Relaxed point defects in NbGe (P213)

Each is one defect in a periodic cell, named by the atoms that it adds and removes. Nearby atoms may have rearranged, and its site needn't be the most stable one. Unless it was free, the lattice is the bulk crystal's, which may come from another functional.

Pb in place of one Nb atom (Ge32Nb31Pb), relaxed in r2SCAN:
64
Lattice="10.2719 0 0 0 10.2719 0 0 0 10.2719" pbc="T T T"
Pb 0.434 0.431 0.43
Ge 3.272 9.728 0.368
Ge 3.071 4.641 0.511
Ge 8.196 4.665 0.541
Ge 7.971 9.576 0.54
Nb 5.733 0.628 0.577
Nb 0.58 5.731 0.627
Nb 5.705 5.716 0.589
Nb 4.584 3.147 2.016
Nb 9.728 3.153 1.976
Nb 9.727 8.232 2.011
Nb 4.583 8.272 2.033
Ge 2.106 2.106 2.104
Ge 7.235 2.081 2.098
Ge 2.101 7.233 2.079
Ge 7.217 7.193 2.105
Ge 4.642 0.512 3.069
Nb 2.019 4.583 3.147
Ge 4.659 5.632 3.084
Ge 9.793 5.609 3.1
Nb 7.125 9.714 3.134
Nb 7.161 4.566 3.161
Nb 1.977 9.727 3.151
Ge 9.729 0.368 3.27
Nb 3.149 2.017 4.582
Nb 8.274 2.034 4.58
Ge 0.513 3.069 4.64
Nb 3.164 7.159 4.565
Nb 8.299 7.154 4.572
Ge 5.634 3.085 4.656
Ge 0.544 8.194 4.664
Ge 5.653 8.215 4.662
Ge 3.087 4.657 5.632
Ge 3.102 9.791 5.607
Ge 8.182 9.775 5.622
Nb 0.63 0.578 5.731
Nb 5.718 0.59 5.702
Ge 8.217 4.663 5.65
Nb 0.592 5.703 5.715
Nb 5.72 5.718 5.717
Nb 9.716 3.135 7.124
Nb 9.703 8.287 7.108
Ge 2.082 2.099 7.233
Ge 7.194 2.106 7.214
Nb 4.568 3.162 7.158
Ge 2.108 7.214 7.191
Ge 7.219 7.218 7.217
Nb 4.575 8.298 7.154
Ge 9.577 0.54 7.968
Ge 4.666 0.542 8.193
Ge 9.778 5.623 8.18
Ge 4.664 5.651 8.214
Nb 2.014 9.725 8.231
Nb 2.035 4.581 8.271
Nb 7.156 4.573 8.297
Nb 7.111 9.702 8.287
Ge 0.542 7.969 9.575
Nb 3.154 1.976 9.726
Nb 8.233 2.012 9.724
Ge 0.37 3.27 9.728
Nb 3.137 7.124 9.713
Nb 8.289 7.11 9.701
Ge 5.609 3.101 9.79
Ge 5.625 8.181 9.775

Pb in place of one Ge atom (Ge31Nb32Pb), relaxed in r2SCAN:
64
Lattice="10.2719 0 0 0 10.2719 0 0 0 10.2719" pbc="T T T"
Nb 0.48 0.478 0.477
Ge 3.098 4.634 0.504
Ge 8.197 4.654 0.471
Ge 3.047 9.779 0.479
Ge 8.141 9.757 0.513
Nb 5.681 0.588 0.576
Nb 0.579 5.679 0.587
Nb 5.709 5.717 0.563
Nb 4.668 3.202 2.028
Nb 9.619 3.173 2.007
Nb 4.565 8.296 1.993
Nb 9.714 8.275 1.981
Pb 2.066 2.064 2.063
Ge 7.214 2.054 2.072
Ge 2.074 7.213 2.053
Ge 7.207 7.213 2.07
Ge 9.781 0.48 3.045
Ge 4.635 0.505 3.095
Nb 7.153 4.57 3.125
Ge 4.672 5.685 3.073
Ge 9.779 5.655 3.071
Nb 7.131 9.702 3.145
Nb 2.03 4.667 3.201
Nb 2.009 9.617 3.173
Nb 8.297 1.994 4.563
Ge 0.506 3.096 4.633
Nb 8.26 7.14 4.569
Nb 3.127 7.151 4.569
Ge 5.631 8.204 4.642
Nb 3.203 2.029 4.666
Ge 5.686 3.074 4.67
Ge 0.474 8.195 4.653
Ge 8.206 4.643 5.629
Ge 8.219 9.776 5.622
Nb 0.589 0.577 5.678
Nb 5.718 0.564 5.707
Ge 3.076 4.671 5.684
Nb 0.566 5.708 5.716
Nb 5.718 5.716 5.715
Ge 3.073 9.778 5.654
Nb 9.704 3.146 7.128
Nb 4.571 8.258 7.14
Nb 9.7 8.268 7.142
Ge 2.056 2.072 7.212
Ge 7.214 2.071 7.205
Nb 4.572 3.125 7.15
Ge 2.073 7.206 7.212
Ge 7.212 7.21 7.209
Ge 9.759 0.513 8.139
Ge 4.656 0.472 8.194
Ge 4.644 5.63 8.203
Ge 9.778 5.623 8.216
Nb 1.995 4.564 8.295
Nb 7.142 4.569 8.258
Nb 1.983 9.712 8.274
Nb 7.145 9.698 8.267
Nb 3.175 2.007 9.617
Nb 8.277 1.982 9.711
Nb 3.148 7.129 9.701
Nb 8.269 7.143 9.697
Ge 0.482 3.045 9.779
Ge 5.657 3.072 9.777
Ge 0.515 8.139 9.756
Ge 5.625 8.217 9.775
